Relaxed structures from a DFT study of the aqueous cleavage of the Ge-Ge bond of GeH(GeH3)(OH)-GeH3 (a cluster model of germanium) by water; 3 further explicit waters

They can include metastable forms and fragments. Learned potentials proposed many of the starting structures.

The reactants' complex (3 Ge, 16 H and 5 O atoms, singlet), relaxed in B3LYP-D4 in a continuum of water:
24
pbc="F F F"
O 0.065 -1.557 1.001
Ge -1.509 -0.613 0.849
Ge -1.395 1.314 2.348
Ge -1.876 -0.013 -1.493
O 1.535 1.724 -0.35
O 2.06 0.145 1.806
O 1.88 -0.064 -2.392
O 1.15 -2.454 -1.293
H 0.791 -0.972 1.335
H -2.566 -1.643 1.312
H -2.821 1.821 2.648
H -0.599 2.457 1.69
H -0.711 0.933 3.676
H -1.51 -1.176 -2.436
H -3.369 0.329 -1.691
H -1.043 1.223 -1.882
H 1.634 1.095 -1.111
H 0.58 1.885 -0.288
H 1.909 0.787 1.065
H 1.796 0.619 2.609
H 1.247 0.129 -3.099
H 1.6 -0.947 -2.036
H 0.708 -2.163 -0.449
H 0.443 -2.86 -1.818

The products' complex (3 Ge, 16 H and 5 O atoms, singlet), relaxed in B3LYP-D4 in a continuum of water:
24
pbc="F F F"
O 1.866 -0.124 2.118
Ge 0.658 1.014 1.327
Ge 1.285 0.964 -1.029
Ge -2.609 2.471 -0.732
O -1.85 -1.457 -0.147
O -0.974 0.35 1.709
O 0.254 -3.089 -0.755
O 2.452 -2.345 0.682
H 1.736 -0.202 3.077
H 0.713 2.334 2.117
H 0.502 -0.136 -1.76
H 2.795 0.673 -1.11
H 0.986 2.332 -1.666
H -1.468 3.167 0.028
H -3.278 3.478 -1.686
H -2.04 1.3 -1.55
H -1.087 -2.036 -0.4
H -2.009 -0.898 -0.923
H -1.275 -0.321 1.045
H -3.652 1.944 0.269
H 1.066 -2.8 -0.263
H 0.485 -2.997 -1.692
H 2.256 -1.542 1.231
H 3.187 -2.081 0.109

An intermediate (3 Ge, 16 H and 5 O atoms, singlet), relaxed in B3LYP-D4 in a continuum of water:
24
pbc="F F F"
O 1.347 -1.191 0.378
Ge -0.311 -1.94 0.205
Ge -0.674 -2.214 -2.181
Ge 0.632 1.422 2.732
O -1.519 -0.688 0.765
O -1.895 1.433 -0.832
O 0.38 2.472 -0.311
O 1.953 0.758 -1.368
H 1.511 -0.84 1.277
H -0.382 -3.109 1.205
H -0.534 -0.828 -2.833
H -2.085 -2.775 -2.416
H 0.384 -3.177 -2.741
H -0.66 0.539 3.089
H 0.909 1.888 4.228
H 1.636 0.17 2.778
H -1.917 1.108 -1.746
H -1.309 -0.338 1.655
H -1.813 0.616 -0.266
H 1.043 1.828 -0.778
H -0.559 2.109 -0.555
H 0.49 2.285 0.702
H 1.766 -0.007 -0.756
H 1.611 0.479 -2.233

An intermediate (3 Ge, 16 H and 5 O atoms, singlet), relaxed in B3LYP-D4 in a continuum of water:
24
pbc="F F F"
O -0.06 0.501 -1.5
Ge 1.545 0.137 -0.549
Ge 1.839 -2.279 -0.677
Ge -2.241 -1.648 -0.661
O 1.23 0.754 1.114
O -0.312 -0.982 2.523
O -0.943 2.884 -1.224
O 0.079 3.218 1.245
H -0.842 -0.18 -1.266
H 2.501 1.156 -1.174
H 1.502 -2.718 -2.108
H 0.898 -2.933 0.343
H 3.307 -2.583 -0.342
H -2.157 -3.143 -1.192
H -3.819 -1.496 -0.775
H -2.236 -2.035 0.891
H 0.687 0.116 1.65
H 0.549 2.344 1.257
H -0.97 -1.347 1.897
H 0.205 -1.752 2.807
H -0.422 1.468 -1.419
H -0.543 3.498 -1.86
H -0.572 3.137 -0.334
H 0.775 3.884 1.354

A reactant or product on its own (2 Ge, 6 H and 2 O atoms, singlet), relaxed in B3LYP-D4 in a continuum of water:
10
pbc="F F F"
O -1.047 -1.792 -0.688
Ge -0.96 -0.06 -0.128
O -1.459 -0.061 1.626
Ge 1.295 0.834 -0.391
H -0.234 -2.281 -0.481
H -2.161 0.59 -0.828
H -0.713 -0.266 2.212
H 1.329 2.287 0.114
H 2.259 -0.032 0.44
H 1.692 0.783 -1.876
